Relaxed crystal structures

MgZrN2 (I41/amd), relaxed in LDA:
{"group": "I4_1/amd", "origin": 2, "cell": {"a": 4.409, "c": 9.069}, "sites": [["Mg", "4a", 0, 0.75, 0.125], ["Zr", "4b", 0, 0.25, 0.375], ["N", "8e", 0, 0.25, 0.1339]]}
